Relaxed structures from a DFT study of interstitial C at the asymmetric 86° grain boundary (8 -9 1 5)/(4 -3 -1 -15) in hcp Ru

They can include metastable forms and reference structures, such as a clean host or a free molecule. Learned potentials proposed many of the starting structures, and made any amorphous part.

The clean boundary (Ru232), relaxed in r2SCAN:
232
Lattice="9.7382 0 0 0.3638 10.6345 0 -2.3927 3.8734 30.8944" pbc="T T T"
Ru 4.485 9.546 0.02
Ru 7.106 9.277 0.233
Ru 5.614 7.102 0.284
Ru 6.733 4.657 0.548
Ru 8.233 6.833 0.502
Ru 7.856 2.217 0.807
Ru 9.358 4.391 0.766
Ru 0.748 1.951 1.025
Ru 9.349 10.404 1.062
Ru 0.743 7.96 1.314
Ru 2.239 10.138 1.289
Ru 3.367 7.7 1.537
Ru 1.874 5.519 1.585
Ru 4.5 5.253 1.812
Ru 2.999 3.077 1.851
Ru 4.126 0.629 2.113
Ru 5.614 2.811 2.059
Ru 6.736 0.366 2.314
Ru 5.62 8.827 2.37
Ru 6.752 6.375 2.637
Ru 8.234 8.548 2.58
Ru 9.364 6.108 2.831
Ru 7.88 3.926 2.91
Ru 8.99 1.49 3.143
Ru 0.764 3.676 3.109
Ru 1.89 1.224 3.345
Ru 0.756 9.682 3.424
Ru 3.381 9.408 3.614
Ru 1.863 7.249 3.668
Ru 4.502 6.978 3.854
Ru 2.987 4.807 3.95
Ru 4.098 2.335 4.213
Ru 5.613 4.52 4.161
Ru 6.709 2.067 4.413
Ru 5.565 10.52 4.496
Ru 8.202 10.286 4.64
Ru 6.736 8.1 4.75
Ru 9.372 7.822 4.924
Ru 7.885 5.645 4.985
Ru 9.018 3.254 5.237
Ru 0.776 5.41 5.227
Ru 0.381 0.777 5.388
Ru 1.879 2.946 5.514
Ru 1.91 8.99 5.752
Ru 3.337 11.153 5.803
Ru 3.033 6.553 5.941
Ru 4.522 8.699 6.075
Ru 5.61 6.268 6.183
Ru 4.143 4.021 6.292
Ru 6.798 3.745 6.482
Ru 7.882 1.365 6.609
Ru 5.242 1.597 6.641
Ru 9.322 9.537 6.84
Ru 6.713 9.86 6.866
Ru 7.88 7.354 7.081
Ru 0.864 7.177 7.266
Ru 9.034 4.987 7.367
Ru 1.921 4.673 7.491
Ru 2.923 2.141 7.82
Ru 0.374 1.285 7.863
Ru 4.059 5.794 8.172
Ru 4.038 10.201 8.171
Ru 6.633 5.418 8.391
Ru 1.418 9.594 8.522
Ru 5.223 3.384 8.598
Ru 5.695 8.089 8.564
Ru 7.119 11.668 8.814
Ru 8.08 3.128 8.871
Ru 8.178 9.094 8.991
Ru 0.875 3.274 9.164
Ru 3.131 7.903 9.294
Ru 0.439 7.373 9.675
Ru 4.54 1.42 9.908
Ru 7.697 6.815 9.998
Ru 2.378 11.546 9.985
Ru -0.267 10.977 10.27
Ru 2.356 5.478 10.356
Ru 5.044 6.091 10.359
Ru -0.296 5.001 10.579
Ru 4.242 9.679 10.838
Ru 6.816 10.298 10.762
Ru 6.829 4.261 10.862
Ru 1.618 9.178 11.072
Ru 4.23 3.731 11.172
Ru 1.674 3.165 11.465
Ru 8.767 8.64 11.473
Ru 8.71 2.583 11.604
Ru 6.11 7.984 11.669
Ru 6.123 1.967 11.943
Ru 3.454 7.375 11.89
Ru 0.873 6.763 12.158
Ru 3.831 11.961 12.202
Ru 1.215 11.409 12.43
Ru 7.969 6.161 12.455
Ru 8.35 10.834 12.729
Ru 5.352 5.544 12.776
Ru 2.743 4.981 12.92
Ru 5.684 10.18 13.032
Ru 0.109 4.38 13.153
Ru 3.098 9.62 13.235
Ru 7.239 3.782 13.44
Ru 0.498 9.02 13.546
Ru 4.606 3.185 13.715
Ru 7.598 8.408 13.787
Ru 1.983 2.59 14.015
Ru 4.973 7.81 14.04
Ru -0.627 2.019 14.259
Ru 2.355 7.21 14.28
Ru -0.257 6.617 14.518
Ru 6.847 12.044 14.5
Ru 6.857 6.029 14.82
Ru 4.218 11.456 14.797
Ru 1.596 10.865 15.021
Ru 4.223 5.428 15.104
Ru 1.609 4.845 15.312
Ru 8.724 10.263 15.302
Ru -1.015 4.245 15.593
Ru 6.101 9.663 15.583
Ru 3.486 9.08 15.791
Ru 6.113 3.643 15.874
Ru 3.491 3.052 16.098
Ru 0.853 8.479 16.074
Ru 0.862 2.464 16.394
Ru 7.966 7.891 16.377
Ru 5.354 7.298 16.614
Ru 8.336 12.489 16.636
Ru 2.736 6.698 16.855
Ru 5.726 11.918 16.879
Ru 0.111 6.1 17.108
Ru 3.103 11.323 17.18
Ru 7.211 5.488 17.348
Ru 0.47 10.726 17.454
Ru 4.612 4.888 17.66
Ru 7.6 10.128 17.741
Ru 2.025 4.328 17.862
Ru 4.967 9.527 17.974
Ru 2.357 8.964 18.119
Ru -0.641 3.674 18.166
Ru -0.26 8.347 18.439
Ru 6.495 3.099 18.464
Ru 3.879 2.547 18.693
Ru 6.836 7.745 18.736
Ru 4.255 7.133 19.004
Ru 1.586 12.541 18.951
Ru 1.6 6.524 19.225
Ru -1.001 11.925 19.291
Ru -1.058 5.868 19.421
Ru 6.035 11.343 19.43
Ru 3.479 10.777 19.722
Ru 6.091 5.33 19.823
Ru 0.881 10.247 20.032
Ru 0.894 4.21 20.133
Ru 3.467 4.829 20.056
Ru 8.005 9.507 20.316
Ru 2.665 8.417 20.535
Ru 5.353 9.03 20.539
Ru 7.976 3.531 20.624
Ru 5.332 2.962 20.909
Ru 0.012 7.693 20.896
Ru 3.169 13.088 20.986
Ru 7.27 7.135 21.219
Ru 4.578 6.604 21.6
Ru 6.834 11.234 21.731
Ru -0.469 5.414 21.903
Ru -0.37 11.38 22.023
Ru 0.59 2.839 22.08
Ru 2.015 6.419 22.331
Ru 2.487 11.124 22.297
Ru 6.291 4.914 22.372
Ru 1.077 9.09 22.503
Ru 3.671 4.307 22.724
Ru 3.65 8.714 22.722
Ru 7.335 13.223 23.032
Ru 4.787 12.367 23.074
Ru 5.789 9.835 23.403
Ru -1.325 9.52 23.527
Ru 6.845 7.331 23.629
Ru -0.171 7.154 23.813
Ru 0.996 4.648 24.029
Ru -1.613 4.971 24.055
Ru 2.467 12.911 24.253
Ru -0.172 13.143 24.286
Ru 0.912 10.763 24.412
Ru 3.566 10.486 24.602
Ru 2.099 8.24 24.711
Ru 3.187 5.809 24.819
Ru 4.677 7.955 24.954
Ru 4.373 3.355 25.092
Ru 5.8 5.518 25.143
Ru 5.831 11.562 25.38
Ru 7.328 13.731 25.507
Ru 6.933 9.098 25.667
Ru -1.309 11.254 25.658
Ru -0.176 8.863 25.909
Ru -1.663 6.686 25.97
Ru 0.974 6.408 26.145
Ru -0.493 4.222 26.254
Ru 2.145 3.988 26.398
Ru 1 12.441 26.481
Ru 2.096 9.988 26.734
Ru 3.612 12.173 26.681
Ru 4.722 9.701 26.944
Ru 3.207 7.53 27.04
Ru 5.846 7.259 27.226
Ru 4.329 5.1 27.28
Ru 6.953 4.826 27.471
Ru 5.819 13.284 27.55
Ru 6.945 10.832 27.786
Ru -1.28 13.018 27.751
Ru -0.17 10.582 27.984
Ru -1.655 8.4 28.064
Ru -0.525 5.96 28.314
Ru 0.958 8.133 28.258
Ru 2.089 5.681 28.524
Ru 0.974 14.142 28.58
Ru 2.095 11.697 28.836
Ru 3.584 13.878 28.781
Ru 4.711 11.431 29.043
Ru 3.209 9.255 29.082
Ru 5.836 8.989 29.31
Ru 4.342 6.808 29.357
Ru 5.47 4.37 29.606
Ru 6.967 6.548 29.58
Ru -1.639 4.103 29.832
Ru 6.962 12.557 29.869
Ru -1.648 10.117 30.128
Ru -0.147 12.291 30.087
Ru 0.976 9.851 30.346
Ru -0.524 7.675 30.392
Ru 2.096 7.406 30.61
Ru 0.603 5.231 30.661
Ru 3.225 4.962 30.874
